Relaxed structures from a DFT study of the reaction N-H* + SiMe2(NMe2)2 → N-SiMe2(NMe2)* + HNMe2 (first ligand exchange) on β-Si3N4(0001) with 6.0 NH2 and 6.0 NH per nm²

They can include metastable forms and reference structures, such as a clean host or a free molecule. Learned potentials proposed many of the starting structures, and made any amorphous part.

A slab (C4H56N70Si46), relaxed in r2SCAN+rVV10 with the first 60 atoms held:
176
Lattice="13.1581 0 0 -6.5791 11.3953 0 0 0 27.5" pbc="T T F"
H 10.907 0.976 6
H 6.859 1.361 6
H 1.971 1.461 6
H 4.328 4.775 6
H 0.28 5.159 6
H 8.55 5.26 6
H -2.251 8.573 6
H 6.859 8.958 6
H 1.971 9.058 6
H 4.546 1.866 6.36
H -0.657 2.727 6.36
H 9.269 3.005 6.359
H -2.033 5.664 6.36
H 5.922 6.525 6.36
H 2.689 6.803 6.359
H 4.546 9.463 6.36
H -0.657 10.323 6.36
H -3.89 10.602 6.359
N 8.772 0 7.197
Si 10.487 0.212 7.197
Si 7.731 1.379 7.197
Si 1.52 2.207 7.197
N -0.203 2.392 7.197
N 4.609 2.426 7.197
N 8.752 2.779 7.197
N 2.193 3.798 7.197
Si 3.908 4.011 7.197
Si 1.152 5.177 7.197
Si 8.099 6.006 7.197
N -1.97 6.225 7.197
N 6.376 6.191 7.197
N 2.173 6.577 7.197
N -4.386 7.597 7.197
Si -2.672 7.809 7.197
Si 7.731 8.975 7.197
Si 1.52 9.804 7.197
N -0.203 9.989 7.197
N 4.609 10.023 7.197
N -4.406 10.375 7.197
N 4.386 0 8.649
N 10.985 1.02 8.649
N 1.97 1.372 8.649
N 6.783 1.406 8.649
Si 5.059 1.591 8.649
Si -1.152 2.42 8.649
Si 9.251 3.586 8.649
N -2.193 3.799 8.649
N 4.406 4.818 8.649
N 0.203 5.205 8.649
N 8.549 5.171 8.649
Si -1.52 5.389 8.649
Si 5.427 6.218 8.649
Si 2.672 7.384 8.649
N 4.386 7.597 8.649
N -2.173 8.617 8.649
N 1.97 8.969 8.649
N 6.782 9.003 8.649
Si 5.059 9.188 8.649
Si -1.152 10.017 8.649
Si -3.908 11.183 8.649
Si 10.492 0.199 10.104
Si 7.739 1.39 10.102
Si 1.504 2.208 10.101
N -0.22 2.39 10.095
N 4.618 2.414 10.092
N 8.762 2.791 10.094
N 2.193 3.799 10.132
Si 3.914 3.998 10.1
Si 1.159 5.189 10.101
Si 8.086 6.006 10.102
N -1.962 6.212 10.094
N 6.36 6.19 10.095
N 2.181 6.592 10.095
N -4.386 7.597 10.132
Si -2.664 7.798 10.102
Si 7.738 8.986 10.101
Si 1.506 9.801 10.108
N -0.218 9.988 10.092
N 4.616 10.007 10.098
N -4.399 10.388 10.092
N 2.193 11.393 10.136
Si 5.078 1.585 11.549
Si -3.91 11.2 11.549
N 4.386 0.002 11.635
N 10.989 0.998 11.562
N 1.947 1.374 11.554
N 6.798 1.426 11.554
Si -1.166 2.405 11.556
Si 9.248 3.601 11.556
N -2.192 3.798 11.645
N 4.412 4.798 11.556
N 0.215 5.219 11.555
N 8.531 5.174 11.557
Si -1.505 5.385 11.555
Si 5.418 6.205 11.557
Si 2.667 7.402 11.556
N -2.164 8.599 11.556
N 1.942 8.971 11.571
N 6.795 9.017 11.557
Si 5.074 9.182 11.559
Si -1.163 10.009 11.552
N 4.386 7.594 11.652
N -0.16 2.421 12.937
N 4.547 2.442 12.927
N 8.766 2.719 12.935
N 6.423 6.221 12.94
N -2.017 6.25 12.936
N 2.191 6.499 12.934
N -0.162 10.044 12.931
N 4.557 10.043 12.941
N -4.394 10.323 12.931
Si 10.477 0.224 13.029
Si 7.723 1.367 13.021
Si 1.533 2.2 13.019
Si 3.892 4.013 13.011
Si 1.14 5.148 13.016
Si 8.12 6.01 13.02
Si -2.677 7.825 13.019
Si 7.731 8.967 13.015
Si 1.528 9.813 13.044
N 8.772 0.002 13.205
N 2.19 3.789 13.184
N -4.382 7.6 13.182
H 4.133 1.806 13.608
H 9.518 2.678 13.622
H -0.501 3.095 13.621
H -2.427 5.618 13.622
H 2.973 6.405 13.583
H 6.089 6.905 13.619
H -3.64 10.283 13.616
H -0.513 10.712 13.616
H 4.221 9.421 13.673
H 1.748 7.91 14.224
N 10.939 1.114 14.438
N 6.695 1.344 14.405
N 2.091 1.369 14.428
N 4.342 4.909 14.421
N 0.14 5.09 14.423
N 8.679 5.176 14.426
N -2.226 8.723 14.427
N 1.939 8.893 14.436
N 6.75 8.907 14.432
H 11.925 1.319 14.53
H 6.026 2.097 14.474
H 5.325 5.115 14.538
H 1.777 0.419 14.564
H 8.371 4.224 14.559
H -0.515 5.845 14.564
H -1.243 8.921 14.552
H 6.067 9.631 14.603
H 10.58 0.71 15.293
H 7.168 1.187 15.282
H 2.028 1.905 15.281
H 3.933 4.564 15.279
H 0.631 4.866 15.277
H 8.623 5.708 15.284
H -2.649 8.396 15.284
H 7.269 8.687 15.271
H 4.069 7.16 15.626
Si 2.205 9.157 16.109
H 8.672 0.255 16.31
H 5.544 7.755 16.363
C 4.457 7.725 16.476
N 3.904 9.069 16.496
H 0.51 10.883 16.494
H 1.614 6.801 16.635
C 1.571 10.793 16.739
H 0.214 7.849 16.827
C 1.291 7.781 16.998
H 4.228 7.162 17.397
H 5.591 9.95 17.373
C 4.508 9.877 17.534
H 4.106 10.89 17.525
H 1.667 10.849 17.826
H 1.466 7.808 18.078
H 4.36 9.465 18.547

A slab (C4H56N70Si46), relaxed in r2SCAN+rVV10 with the first 60 atoms held:
176
Lattice="13.1581 0 0 -6.5791 11.3953 0 0 0 27.5" pbc="T T F"
H 10.907 0.976 6
H 6.859 1.361 6
H 1.971 1.461 6
H 4.328 4.775 6
H 0.28 5.159 6
H 8.55 5.26 6
H -2.251 8.573 6
H 6.859 8.958 6
H 1.971 9.058 6
H 4.546 1.866 6.36
H -0.657 2.727 6.36
H 9.269 3.005 6.359
H -2.033 5.664 6.36
H 5.922 6.525 6.36
H 2.689 6.803 6.359
H 4.546 9.463 6.36
H -0.657 10.323 6.36
H -3.89 10.602 6.359
N 8.772 0 7.197
Si 10.487 0.212 7.197
Si 7.731 1.379 7.197
Si 1.52 2.207 7.197
N -0.203 2.392 7.197
N 4.609 2.426 7.197
N 8.752 2.779 7.197
N 2.193 3.798 7.197
Si 3.908 4.011 7.197
Si 1.152 5.177 7.197
Si 8.099 6.006 7.197
N -1.97 6.225 7.197
N 6.376 6.191 7.197
N 2.173 6.577 7.197
N -4.386 7.597 7.197
Si -2.672 7.809 7.197
Si 7.731 8.975 7.197
Si 1.52 9.804 7.197
N -0.203 9.989 7.197
N 4.609 10.023 7.197
N -4.406 10.375 7.197
N 4.386 0 8.649
N 10.985 1.02 8.649
N 1.97 1.372 8.649
N 6.783 1.406 8.649
Si 5.059 1.591 8.649
Si -1.152 2.42 8.649
Si 9.251 3.586 8.649
N -2.193 3.799 8.649
N 4.406 4.818 8.649
N 0.203 5.205 8.649
N 8.549 5.171 8.649
Si -1.52 5.389 8.649
Si 5.427 6.218 8.649
Si 2.672 7.384 8.649
N 4.386 7.597 8.649
N -2.173 8.617 8.649
N 1.97 8.969 8.649
N 6.782 9.003 8.649
Si 5.059 9.188 8.649
Si -1.152 10.017 8.649
Si -3.908 11.183 8.649
Si 10.493 0.2 10.102
Si 7.739 1.389 10.103
Si 1.505 2.208 10.101
N -0.219 2.393 10.094
N 4.616 2.413 10.093
N 8.76 2.791 10.094
N 2.192 3.799 10.133
Si 3.914 3.998 10.1
Si 1.158 5.19 10.103
Si 8.085 6.006 10.102
N -1.962 6.211 10.094
N 6.361 6.191 10.094
N 2.181 6.592 10.094
N -4.386 7.597 10.132
Si -2.665 7.797 10.101
Si 7.737 8.987 10.102
Si 1.506 9.801 10.11
N -0.219 9.987 10.094
N 4.616 10.009 10.095
N -4.4 10.388 10.093
N 2.193 11.393 10.135
N 4.384 -0.001 11.64
N 10.993 1.001 11.556
N 1.949 1.375 11.555
N 6.795 1.423 11.556
Si 5.076 1.583 11.551
Si -1.164 2.41 11.554
Si 9.245 3.601 11.556
N -2.194 3.8 11.647
N 4.415 4.797 11.555
N 0.217 5.226 11.559
N 8.527 5.173 11.557
Si -1.505 5.387 11.557
Si 5.417 6.205 11.555
Si 2.671 7.402 11.553
N 4.388 7.598 11.647
N -2.166 8.598 11.554
N 1.943 8.97 11.575
N 6.793 9.02 11.556
Si 5.074 9.186 11.557
Si -1.164 10.006 11.555
Si -3.912 11.198 11.552
N -0.152 2.437 12.931
N 4.556 2.44 12.933
N 8.755 2.725 12.938
N -2.023 6.249 12.938
N 6.418 6.22 12.94
N 2.21 6.498 12.934
N -0.163 10.042 12.937
N 4.551 10.049 12.939
N -4.4 10.32 12.934
Si 10.474 0.233 13.024
Si 7.721 1.366 13.023
Si 1.538 2.207 13.018
Si 3.9 4.013 13.012
Si 1.149 5.155 13.019
Si 8.113 6.006 13.02
Si -2.688 7.824 13.015
Si 7.726 8.962 13.016
Si 1.528 9.814 13.048
N 8.771 0.005 13.198
N 2.197 3.794 13.184
N 8.767 7.596 13.181
H 4.132 1.808 13.611
H 9.517 2.674 13.615
H -0.489 3.116 13.612
H -2.446 5.617 13.618
H 2.995 6.394 13.581
H 6.077 6.895 13.623
H 4.15 9.414 13.627
H -3.639 10.267 13.612
H -0.51 10.722 13.613
H 1.88 7.906 14.163
N 10.943 1.154 14.403
N 6.708 1.308 14.423
N 2.094 1.371 14.424
N 4.35 4.908 14.42
N 0.151 5.112 14.428
N 8.674 5.175 14.427
N -2.247 8.739 14.408
N 1.987 8.893 14.428
N 6.724 8.913 14.426
H 1.794 0.414 14.544
H 11.921 1.386 14.494
H 6.029 2.049 14.528
H 5.333 5.105 14.546
H -0.526 5.856 14.527
H -1.267 8.954 14.518
H 6.086 9.688 14.546
H 8.374 4.22 14.559
H 10.541 0.862 15.28
H 7.189 1.123 15.292
H 2.012 1.896 15.284
H 3.925 4.575 15.275
H 0.66 4.964 15.289
H 8.616 5.707 15.284
H -2.648 8.415 15.277
H 7.227 8.718 15.281
H 4.575 8.414 16.001
H 8.83 0.073 16.125
Si 1.898 9.011 16.146
H 4.559 6.691 16.311
H -0.374 8.018 16.493
H -0.42 9.78 16.457
H 3.727 10.629 16.614
C 4.224 7.658 16.705
C 2.638 10.633 16.711
N 2.783 7.701 16.832
C 0.154 8.919 16.815
H 2.506 5.64 17.17
C 2.254 6.616 17.617
H 1.169 6.678 17.69
H 4.728 7.825 17.67
H 2.402 10.812 17.763
H 0.143 8.95 17.908
H 2.66 6.61 18.64

A slab (C4H56N70Si46), relaxed in r2SCAN+rVV10 with the first 60 atoms held:
176
Lattice="13.1581 0 0 -6.5791 11.3953 0 0 0 27.5" pbc="T T F"
H 10.907 0.976 6
H 6.859 1.361 6
H 1.971 1.461 6
H 4.328 4.775 6
H 0.28 5.159 6
H 8.55 5.26 6
H -2.251 8.573 6
H 6.859 8.958 6
H 1.971 9.058 6
H 4.546 1.866 6.36
H -0.657 2.727 6.36
H 9.268 3.005 6.359
H -2.033 5.664 6.36
H 5.922 6.525 6.36
H 2.69 6.803 6.359
H 4.546 9.463 6.36
H -0.657 10.323 6.36
H -3.89 10.602 6.359
N 8.772 0 7.197
Si 10.487 0.212 7.197
Si 7.731 1.378 7.197
Si 1.52 2.207 7.197
N -0.203 2.392 7.197
N 4.609 2.426 7.197
N 8.752 2.779 7.197
N 2.193 3.798 7.197
Si 3.908 4.011 7.197
Si 1.152 5.177 7.197
Si 8.099 6.006 7.197
N -1.97 6.225 7.197
N 6.376 6.19 7.197
N 2.173 6.577 7.197
N -4.386 7.597 7.197
Si -2.672 7.809 7.197
Si 7.731 8.975 7.197
Si 1.52 9.804 7.197
N -0.203 9.989 7.197
N 4.609 10.023 7.197
N -4.406 10.375 7.197
N 4.386 0 8.649
N 10.985 1.02 8.649
N 1.97 1.372 8.649
N 6.782 1.406 8.649
Si 5.059 1.591 8.649
Si -1.152 2.42 8.649
Si 9.251 3.586 8.649
N -2.193 3.798 8.649
N 4.406 4.818 8.649
N 0.203 5.205 8.649
N 8.549 5.171 8.649
Si -1.52 5.39 8.649
Si 5.427 6.218 8.649
Si 2.672 7.384 8.649
N 4.386 7.597 8.649
N -2.173 8.617 8.649
N 1.97 8.969 8.649
N 6.782 9.003 8.649
Si 5.059 9.188 8.649
Si -1.152 10.017 8.649
Si -3.908 11.183 8.649
Si 10.491 0.2 10.101
Si 7.739 1.388 10.102
Si 1.506 2.208 10.102
N -0.219 2.392 10.095
N 4.617 2.414 10.095
N 8.761 2.79 10.093
N 2.193 3.799 10.132
Si 3.914 3.999 10.102
Si 1.159 5.189 10.102
Si 8.085 6.007 10.101
N -1.962 6.21 10.095
N 6.359 6.192 10.095
N 2.181 6.592 10.096
N -4.386 7.597 10.13
Si -2.665 7.797 10.101
Si 7.738 8.987 10.101
Si 1.505 9.801 10.108
N -0.219 9.988 10.094
N 4.616 10.009 10.097
N -4.399 10.389 10.094
N 2.193 11.392 10.13
N 4.384 0.004 11.643
N 10.99 1 11.554
N 1.952 1.376 11.556
N 6.797 1.419 11.553
Si 5.08 1.588 11.557
Si -1.163 2.405 11.558
Si 9.244 3.6 11.554
N 10.964 3.795 11.649
N 4.41 4.802 11.557
N 0.215 5.218 11.557
N 8.531 5.174 11.554
Si -1.506 5.381 11.555
Si 5.416 6.207 11.557
Si 2.667 7.402 11.558
N -2.167 8.599 11.554
N 1.942 8.971 11.572
N 6.796 9.016 11.556
Si 5.076 9.187 11.559
Si -1.166 10.01 11.552
Si -3.911 11.2 11.554
N 4.386 7.6 11.655
N -0.155 2.416 12.938
N 4.578 2.455 12.941
N 8.74 2.732 12.936
N -2.02 6.246 12.936
N 6.421 6.217 12.939
N 2.191 6.505 12.939
N -0.167 10.037 12.933
N 4.567 10.059 12.944
N -4.399 10.32 12.935
Si 10.47 0.235 13.02
Si 7.718 1.365 13.023
Si 1.539 2.203 13.021
Si 3.902 4.02 13.019
Si 1.144 5.15 13.018
Si 8.116 6.003 13.018
Si -2.683 7.819 13.012
Si 7.73 8.958 13.015
Si 1.524 9.816 13.04
N 8.771 0.001 13.176
N 2.197 3.792 13.184
N 8.772 7.592 13.179
H 4.189 1.822 13.638
H 9.494 2.695 13.621
H -0.499 3.085 13.626
H -2.438 5.613 13.618
H 2.973 6.411 13.589
H 6.084 6.896 13.62
H 4.194 9.421 13.642
H -3.643 10.276 13.618
H -0.512 10.716 13.61
H 1.784 7.925 14.25
N 10.888 1.156 14.417
N 6.754 1.267 14.442
N 2.101 1.373 14.43
N 4.333 4.932 14.428
N 0.144 5.092 14.426
N 8.675 5.175 14.429
N -2.227 8.722 14.413
N 1.942 8.916 14.447
N 6.733 8.892 14.426
H -0.524 5.843 14.54
H -1.24 8.929 14.49
H 1.792 0.42 14.561
H 11.855 1.364 14.615
H 8.356 4.227 14.571
H 5.316 5.129 14.56
H 6.094 9.66 14.571
H 6.121 2.007 14.698
H 7.206 0.813 15.226
H 10.348 0.965 15.247
H 2.022 1.907 15.284
H 3.91 4.589 15.28
H 0.65 4.924 15.284
H 8.617 5.716 15.28
H -2.604 8.372 15.282
H 7.237 8.678 15.276
H 4.447 10.401 16.029
H 4.606 8.652 16.15
Si 2.232 9.214 16.112
H -0.496 9.635 16.268
C 4.033 9.512 16.509
H 2.32 6.794 16.594
N 1.325 10.581 16.703
H 0.676 7.391 16.816
H -0.659 11.309 16.785
C -0.093 10.384 16.95
C 1.729 7.63 16.982
H 9.529 0.317 17.409
H 7.967 1.14 17.474
C 8.467 0.171 17.605
H 4.199 9.597 17.587
H -0.293 10.048 17.98
H 1.898 7.685 18.06
H 1.777 11.286 18.665
